Relaxed structures: amorphous Zr80Hf12Ta8 oxide

A learned potential made each cell by melting and quenching, and DFT then relaxed it at 0 K.

A cell of the glass, with its volume free (Hf4O65Ta2Zr26), relaxed in r2SCAN+rVV10:
97
Lattice="10.6422 0 0 0 10.6422 0 0 0 10.6422" pbc="T T T"
Zr 0.274 5.662 0.129
O 3.329 0.976 0.235
O 3.877 8.174 0.266
Zr 5.332 0.986 0.397
O 6.764 4.304 0.425
O 1.849 6.816 0.43
Ta 9.239 1.9 0.622
Zr 2.477 2.954 0.643
Zr 7.752 5.997 0.757
O 0.56 1.572 0.852
O 7.239 1.743 1.036
O 4.615 3.141 0.984
O 6.117 7.061 1.248
O 1.125 4.272 1.321
O 5.877 9.742 1.333
O 9.247 3.633 1.376
O 9.637 6.404 1.559
O 0.112 9.266 1.575
Zr 2.314 8.414 1.715
O 9.266 0.761 2.257
Hf 6.399 3.432 2.304
O 2.552 10.271 2.539
O 5.333 1.376 2.593
Zr 0.671 0.639 2.733
O 7.579 5.115 2.724
Zr 7.241 0.31 2.804
O 7.937 8.92 2.757
Hf 5.74 8.167 2.87
O 2.296 2.093 3.004
Zr 9.788 4.644 3.135
O 1.204 7.455 3.111
O 3.773 7.588 3.083
Zr 9.808 8.272 3.225
O 7.559 2.35 3.549
Zr 3.78 0.717 3.8
O 5.153 4.015 3.787
O 10.579 2.373 4.018
O 1.134 4.952 4.007
O 9.474 6.44 4.042
O 5.623 9.904 3.974
O 0.08 9.88 4.151
Zr 2.453 6.653 4.533
O 6.662 7.485 4.519
O 7.955 0.209 4.75
Zr 1.706 3.245 4.829
O 8.843 4.187 4.912
Zr 8.831 2.061 5.138
O 3.518 2.279 5.235
O 2.679 10.363 5.169
Zr 7.973 6.114 5.364
O 9.083 8.37 5.513
Ta 4.926 3.705 5.607
O 3.11 4.733 5.667
O 1.501 7.881 5.734
Zr 7.055 9.27 5.665
O 4.086 7.377 5.788
O 6.171 5.197 6.022
O 5.964 2.253 6.177
Zr 0.096 9.362 6.206
O 10.15 0.677 6.353
Zr 3.402 9.186 6.549
O 5.324 9.851 6.474
O 0.829 3.515 6.734
O 9.169 5.839 7.047
O 8.622 2.636 7.092
O 7.058 7.517 7.154
O 7.476 0.048 7.367
Zr 5.01 6.409 7.375
O 3.612 0.525 7.715
Zr 5.634 0.857 7.716
O 4.554 4.202 7.706
O 1.85 9.208 7.899
Zr 9.733 4.124 7.976
Zr 2.414 4.208 8.011
O 2.869 6.21 8.006
O 9.54 9.163 8.02
Zr 9.142 0.857 8.166
Hf 8.736 7.319 8.422
O 4.391 8.211 8.397
O 0.343 0.379 8.954
O 0.714 4.809 8.969
Hf 2.294 0.472 9.178
O 2.098 2.488 9.208
O 5.672 2.226 9.296
O 5.748 6.138 9.298
Zr 2.521 7.727 9.321
O 9.403 2.618 9.447
O 0.03 7.488 9.48
O 5.69 10.304 9.492
O 8.932 5.489 9.615
Zr 5.182 4.164 9.814
O 3.212 4.498 10.039
O 7.83 7.883 10.114
O 8.834 0.179 10.208
Zr 5.723 8.36 10.157
Zr 10.382 9.427 10.16
O 1.807 9.465 10.416

A cell of the glass, with its volume free (Hf3O68Ta4Zr26), relaxed in r2SCAN+rVV10:
101
Lattice="10.8051 0 0 0 10.8051 0 0 0 10.8051" pbc="T T T"
O 2.665 6.378 0.287
O 9.182 10.77 0.364
Zr 9.643 4.128 0.564
Zr 7.327 0.938 0.834
Zr 3.048 4.351 0.901
O 1.029 10.786 0.902
O 7.71 5.217 0.952
O 5.846 10.468 1.033
O 4.968 4.314 1.075
O 0.732 4.93 1.09
O 3.798 8.951 1.167
O 3.318 0.953 1.306
O 9.697 7.576 1.334
Zr 5.892 8.448 1.292
O 10.694 2.222 1.44
O 8.196 2.752 1.422
O 1.191 8.235 1.506
Zr 10.304 9.511 1.711
O 5.955 2.008 2.126
Ta 2.847 7.518 2.186
Hf 6.557 3.985 2.263
Zr 1.557 1.312 2.464
O 4.796 7.17 2.636
O 8.193 0.234 2.731
O 2.434 3.216 2.66
O 2.647 5.649 2.704
Zr 4.698 0.592 2.767
O 9.69 4.622 2.776
O 7.313 7.879 2.757
Zr 9.295 2.006 3.084
Zr 9.131 6.698 3.11
Ta 0.847 4.739 3.21
O 0.011 0.187 3.359
O 5.655 9.801 3.448
O 7.425 5.457 3.561
O 0.339 6.472 3.587
O 2.805 0.244 3.734
O 2.526 8.44 3.749
O 9.614 8.815 3.683
O 5.115 4.534 3.782
O 0.124 2.874 3.983
O 7.854 2.991 4.037
Zr 7.53 9.5 4.026
Zr 5.794 6.514 4.287
O 4.563 1.727 4.634
Zr 3.558 3.666 4.737
O 1.701 4.564 4.989
O 8.926 6.626 5.228
Zr 10.599 9.917 5.321
Zr 8.294 4.55 5.363
O 6.636 8.137 5.436
O 2.136 2.122 5.511
O 8.511 10.391 5.537
O 4.251 6.763 5.566
Ta 3.283 0.624 5.689
Zr 2.781 8.1 5.68
O 4.33 9.738 5.922
O 0.822 7.8 6.013
O 10.475 1.001 6.054
Zr 0.303 3.041 6.137
O 6.574 5.161 6.091
O 1.774 10.115 6.193
O 8.902 2.902 6.5
O 10.191 4.911 6.457
O 4.006 3.913 6.641
O 6.496 1.38 6.893
Zr 8.517 1.036 6.981
Zr 10.07 6.836 7.017
Zr 5.625 8.602 7.063
O 10.088 9.134 7.313
O 3.705 1.288 7.46
O 3.265 8.195 7.724
Zr 5.518 4.843 7.801
O 1.105 2.961 7.913
O 6.894 9.826 7.991
O 5.521 6.907 8.177
Zr 1.221 9.078 8.244
Zr 2.965 3.129 8.442
O 8.518 7.359 8.361
Ta 5.56 1.121 8.496
O 0.742 6.983 8.565
O 9.433 0.427 8.673
O 5.091 2.904 8.882
O 3.631 5.138 8.915
O 7.098 4.783 8.953
O 1.523 0.14 9.173
Zr 8.667 9.29 9.156
O 4.481 10.57 9.404
Hf 3.769 7.06 9.457
O 7.018 1.211 9.694
O 9.884 2.889 9.858
O 2.322 8.545 9.94
Zr 7.558 6.347 10.029
O 10.532 8.871 9.994
Zr 10.684 1.147 10.165
O 9.652 5.808 10.177
O 2.471 2.951 10.372
O 7.528 8.466 10.642
Zr 0.471 6.989 10.668
O 5.398 7.065 10.682
Hf 2.927 10.373 10.653

A cell of the glass, with its volume free (Hf5O67Ta2Zr26), relaxed in r2SCAN+rVV10:
100
Lattice="10.8528 0 0 0 10.8528 0 0 0 10.8528" pbc="T T T"
O 3.983 9.59 0.199
Hf 9.844 8.936 0.384
O 9.04 2.057 0.516
O 6.343 2.254 0.54
O 3.202 3.211 0.627
O 1.417 5.434 0.655
O 3.475 7 0.963
O 0.753 1.565 1.069
O 4.145 0.793 1.307
O 8.425 7.745 1.31
O 6.763 10.538 1.311
Zr 1.309 3.628 1.435
O 0.8 9.318 1.35
O 6.962 5.876 1.623
Ta 5.065 6.384 1.831
Zr 1.305 7.153 1.795
O 9.317 10.387 1.796
Zr 4.768 2.561 1.899
Zr 7.97 1.209 2.015
O 5.39 8.294 2.103
Zr 3.707 9.802 2.231
O 4.857 4.533 2.393
Zr 0.276 0.226 2.519
O 10.042 4.396 2.512
Zr 8.774 6.172 2.772
O 10.542 7.062 2.887
O 2.036 5.63 3.126
O 6.592 2.381 3.213
Zr 6.847 9.179 3.155
O 2.177 10.74 3.186
O 2.601 8.26 3.294
O 9.597 1.605 3.357
O 1.354 2.675 3.371
O 5.049 10.448 3.584
O 4.832 6.478 3.806
O 7.605 0.07 3.937
O 4.164 2.327 3.879
O 8.113 7.806 3.881
Zr 10.408 3.342 4.184
O 7.418 5.361 4.181
O 10.705 10.244 4.432
Zr 5.656 4.452 4.459
Hf 2.911 6.579 4.593
Zr 5.862 1.088 4.753
Zr 1.71 9.614 4.905
O 6.127 8.726 5.122
Zr 2.581 2.81 5.174
O 3.727 4.633 5.337
Zr 9.101 0.336 5.44
O 1.099 7.626 5.365
O 1.052 4.156 5.461
O 9.433 4.577 5.496
O 2.277 0.759 5.614
Zr 7.351 7.073 5.679
O 5.653 2.915 5.86
O 3.443 8.5 5.863
O 10.013 2.049 5.966
O 7.295 1.068 6.276
O 5.899 5.659 6.286
Zr 0.024 6.037 6.265
O 9.178 6.991 6.294
O 4.842 0.28 6.681
O 2.479 6.199 6.659
Zr 5.177 9.021 6.988
O 1.397 9.728 7.029
O 9.203 10.1 7.036
O 3.064 2.584 7.226
Zr 9.224 3.463 7.209
Hf 4.185 5.198 7.371
O 7.064 8.356 7.369
Ta 2.178 7.998 7.525
Hf 2.798 0.427 7.552
Zr 5.766 2.058 7.719
O 7.376 3.404 8.01
O 10.511 4.807 7.988
O 0.458 7.181 7.953
O 4.435 7.178 7.959
O 3.458 9.439 8.322
Zr 8.023 9.824 8.568
O 4.874 3.744 8.665
O 9.496 2.336 8.877
O 2.634 4.913 8.868
O 1.656 1.228 9.018
O 7.002 0.942 9.148
O 4.284 1.275 9.164
O 5.86 9.459 9.245
Hf 2.9 2.991 9.401
O 2.27 7.463 9.445
Zr 0.825 5.747 9.545
O 8.5 8.236 9.696
Zr 4.155 7.96 9.948
O 9.766 10.468 9.856
Zr 7.813 2.935 10.032
Zr 10.778 1.411 10.067
O 0.882 3.442 10.178
O 8.331 4.861 10.24
Zr 5.452 0.191 10.557
O 5.608 6.644 10.557
Zr 7.604 6.649 10.6
O 10.789 7.186 10.834

A cell of the glass, with its volume free (Hf4O67Ta2Zr27), relaxed in r2SCAN+rVV10:
100
Lattice="10.488 0 0 0 10.488 0 0 0 10.488" pbc="T T T"
O 4.273 3.257 0.17
Zr 3.366 5.183 0.18
O 0.74 8.619 0.338
O 10.041 1.98 0.375
O 1.81 3.548 0.506
Zr 6.416 10.386 0.509
O 4.191 0.544 0.61
O 1.786 6.395 0.737
O 10.145 4.701 0.75
Zr 10.223 10.408 0.832
O 7.298 1.682 0.977
O 5.432 8.694 1.129
O 8.326 9.649 1.151
Zr 8.196 5.218 1.445
O 1.716 1.086 1.478
O 6.977 6.878 1.546
O 9.702 6.984 1.514
O 4.459 5.942 1.61
O 2.876 8.757 1.733
Zr 0.532 2.937 2.13
O 6.454 3.756 2.078
Zr 1.199 7.56 2.398
Hf 3.423 0.234 2.465
Zr 8.368 8.151 2.577
O 10.464 9.223 2.608
Hf 4.855 7.518 2.746
O 9.823 1.197 2.792
O 9.13 3.759 2.812
O 6.588 0.317 2.944
Zr 7.849 1.97 3.008
O 4.08 1.96 3.258
O 0.68 5.781 3.481
O 8.32 6.189 3.463
Ta 5.288 3.877 3.692
O 3.448 4.405 3.659
O 3.029 7.198 3.736
O 4.418 9.471 3.75
O 1.302 3.067 3.899
O 6.493 8.049 3.912
O 5.674 5.698 4.025
O 2.015 0.201 4.056
O 8.631 9.17 4.255
O 6.941 3.11 4.533
Zr 10.31 10.307 4.463
Zr 9.386 5.033 4.58
O 0.924 8.388 4.737
Zr 2.246 5.526 4.757
Zr 6.701 9.954 4.809
O 8.298 0.968 4.881
Hf 2.818 2.09 4.952
Hf 2.978 9.028 5.216
O 4.673 3.027 5.477
O 9.456 3.249 5.553
Zr 6.364 6.857 5.732
O 3.709 0.475 5.956
O 0.327 5.566 6.023
O 0.979 1.588 6.14
O 4.735 8.298 6.111
O 2.431 3.866 6.23
O 7.903 5.568 6.24
O 2.503 7.002 6.239
O 4.739 5.645 6.389
O 7.369 8.598 6.386
Zr 7.811 2.281 6.506
O 10.012 9.579 6.534
O 6.373 0.637 6.564
Zr 0.621 7.757 6.82
Zr 0.49 3.58 6.884
O 1.914 9.444 6.958
Zr 4.356 3.857 7.305
O 8.849 1.011 7.569
Zr 4.721 0.352 7.719
Zr 0.668 0.4 7.825
Zr 3.922 7.08 7.752
O 6.382 3.468 7.89
O 9.061 3.631 7.938
Zr 8.372 9.434 7.943
O 6.2 6.773 8.041
O 9.586 7.643 8.199
O 3.707 2.061 8.256
Zr 7.577 5.199 8.348
O 0.885 2.418 8.632
O 3.409 5.111 8.572
O 4.181 9.128 8.588
O 1.752 7.519 8.685
O 0.442 5.024 8.799
O 6.03 1.106 9.319
O 9.851 10.146 9.313
O 2.025 0.103 9.413
O 6.995 9.036 9.458
Ta 10.039 3.509 9.724
O 8.366 6.288 9.931
O 4.088 7.106 9.885
O 6.067 5.115 9.982
Zr 0.017 6.741 9.974
Zr 2.719 8.742 10.133
Zr 2.761 1.894 10.221
O 8.128 3.79 10.16
Zr 6.15 7.236 10.192
Zr 6.234 2.966 10.279

A cell of the glass, with its volume free (Hf4O65Ta2Zr26), relaxed in r2SCAN+rVV10:
97
Lattice="10.5345 0 0 0 10.5345 0 0 0 10.5345" pbc="T T T"
Zr 9.512 0.067 0.039
O 6.891 6.963 0.04
O 3.061 7.494 0.352
O 6.469 2.392 0.487
O 10.246 4.358 0.516
O 3.678 0.109 0.602
O 1.574 1.975 0.697
Zr 5.671 10.172 0.806
O 9.456 1.938 0.969
Zr 8.138 3.678 1.017
O 4.699 5.705 1.015
O 2.231 4.272 1.101
Zr 4.791 3.501 1.205
O 1.445 9.706 1.211
O 0.718 6.724 1.451
O 5.448 8.389 1.502
O 8.514 5.866 1.735
Ta 0.54 3.207 1.839
Zr 2.785 6.13 1.866
Hf 6.591 6.73 2.01
O 9.469 9.821 2.119
O 6.435 4.441 2.183
Zr 2.583 0.579 2.285
O 4.212 1.987 2.535
Zr 0.453 8.463 2.482
O 6.48 0.28 2.616
O 9.343 3.496 2.882
O 2.419 7.652 3.139
O 1.258 1.941 3.244
O 3.737 4.715 3.231
O 0.996 4.73 3.274
Zr 9.528 5.563 3.395
O 7.509 7.97 3.462
Hf 8.061 9.938 3.534
O 5.421 6.634 3.73
O 3.813 10.189 3.724
O 1.306 9.872 3.859
O 10.241 7.328 4.067
Zr 5.276 1.003 4.242
O 8.927 1.187 4.306
O 6.487 2.691 4.315
Zr 5.598 4.603 4.307
O 7.927 4.94 4.429
Hf 0.387 0.893 4.853
Zr 2.397 4.489 4.857
Zr 2.855 8.537 4.868
Zr 8.373 2.989 5.085
O 6.727 10.042 5.143
O 9.377 9.486 5.164
O 4.161 3.417 5.297
Zr 6.324 7.621 5.285
O 0.061 3.052 5.436
O 2.91 6.311 5.432
O 2.04 1.068 6.003
O 5.902 5.678 5.99
O 4.58 8.593 6.038
O 4.698 1.023 6.224
O 8.04 7.041 6.196
Zr 9.975 7.771 6.2
O 1.49 8.301 6.308
O 0.344 5.856 6.376
O 7.602 1.837 6.705
O 10.263 0.685 6.799
Zr 8.305 10.49 6.763
O 2.349 4.115 6.935
O 8.654 4.111 6.872
Zr 0.064 4.019 7.242
Zr 4.254 2.774 7.281
Zr 2.18 6.415 7.482
Zr 7.247 5.421 7.63
Hf 4.885 10.026 7.622
O 5.961 3.73 7.717
Ta 1.381 0.805 7.811
O 9.307 8.899 7.754
O 6.818 9.474 7.752
O 2.826 9.948 8.038
O 6.281 7.041 8.268
O 2.846 1.911 8.477
O 0.517 2.496 8.525
O 3.808 6.128 8.474
O 5.402 1.207 8.641
O 8.931 6.357 8.695
Zr 7.098 2.286 8.813
O 8.584 0.909 8.937
O 1.078 5.084 8.893
O 1.31 7.611 8.981
Zr 7.864 8.196 9.141
O 0.707 10.399 9.393
O 4.707 9.023 9.471
O 7.821 4.075 9.576
Zr 2.064 3.389 9.734
O 4.08 3.54 9.871
Zr 4.894 7.001 9.901
Zr 2.467 9.22 9.983
Zr 10.447 6.499 10.064
O 9.601 8.332 10.439
O 7.483 9.806 10.514

A cell of the glass, with its volume free (Hf3O68Ta4Zr26), relaxed in r2SCAN+rVV10:
101
Lattice="10.7185 0 0 0 10.7185 0 0 0 10.7185" pbc="T T T"
O 6.021 0.595 0.016
Zr 2.511 8.334 0.043
O 0.868 7.021 0.137
O 10.206 1.276 0.314
O 9.658 4.47 0.431
O 2.724 1.147 0.469
O 3.227 6.306 0.461
O 5.69 4.895 0.795
Ta 6.068 9.138 1.016
Zr 7.722 5.403 1.123
O 8.054 2.008 1.278
O 7.812 10.122 1.275
Zr 4.527 1.512 1.483
Ta 10.345 7.409 1.517
Zr 0.994 0.166 1.564
O 6.555 7.395 1.603
O 10.323 9.225 1.612
Zr 9.968 2.984 1.749
O 2.364 9.331 1.752
O 4.853 10.215 2.033
Zr 4.179 5.689 2.067
O 1.073 2.156 2.317
O 4.073 3.394 2.467
O 8.823 6.648 2.469
O 8.2 4.056 2.664
O 0.765 6.878 2.888
Zr 7.63 0.635 3.015
O 4.18 7.57 2.994
O 3.22 0.975 3.119
O 9.647 1.053 3.066
O 6.051 1.856 3.105
O 0.008 4.247 3.373
O 5.82 5.537 3.465
Zr 3.303 9.549 3.52
O 6.839 9.494 3.451
Zr 2.452 2.767 3.715
O 2.971 5.202 3.714
Zr 7.284 7.418 3.703
O 1.088 10.258 3.687
Zr 5.638 3.592 4.275
Hf 8.999 4.231 4.549
Zr 1.123 5.712 4.543
Zr 10.441 0.408 4.84
O 2.755 8.224 4.938
O 8.064 5.977 4.969
Zr 4.299 6.744 5.041
O 8.099 0.438 5.079
O 8.513 8.521 5.094
O 4.066 2.618 5.199
O 5.963 7.811 5.161
O 4.548 10.295 5.241
O 9.816 2.465 5.341
O 7.334 3.212 5.343
O 1.723 3.684 5.475
O 1.543 1.238 5.643
O 0.49 7.439 5.58
Zr 6.628 9.726 5.716
O 10.268 5.148 5.841
O 4.997 4.934 5.853
O 2.58 5.918 6.229
Zr 9.352 7.06 6.238
Zr 3.37 0.423 6.624
Zr 3.442 4.014 6.741
Zr 8.116 1.879 6.789
O 6.379 0.821 6.905
Hf 0.491 2.664 6.919
Zr 2.028 7.825 6.889
O 4.177 7.841 6.893
O 9.903 0.674 7.004
O 1.879 9.834 7.216
O 6.956 8.752 7.498
O 10.096 8.523 7.743
O 3.737 2.085 7.8
O 9.426 3.292 7.846
O 8.428 6.366 7.953
O 1.657 3.852 8.055
O 6.069 3.321 8.179
O 4.473 10.384 8.279
O 1.173 1.431 8.498
Zr 0.253 10.297 8.522
O 0.273 5.959 8.56
Zr 5.133 8.293 8.576
Hf 5.605 1.356 8.821
O 3.739 4.681 8.791
O 2.658 7.522 8.857
O 7.736 1.444 8.964
O 5.694 6.393 9.027
Zr 8.439 8.157 9.035
Zr 9.378 4.927 9.06
Ta 5.584 4.575 9.537
Zr 2.547 2.503 9.649
Zr 1.943 5.546 9.568
O 9.249 9.984 9.657
O 7.515 4.627 9.919
O 6.801 8.902 9.95
O 1.264 9.855 10.205
O 4.635 2.691 10.285
Ta 8.326 0.718 10.621
O 8.884 6.927 10.634
O 4.51 8.696 10.605
O 1.687 3.909 10.714
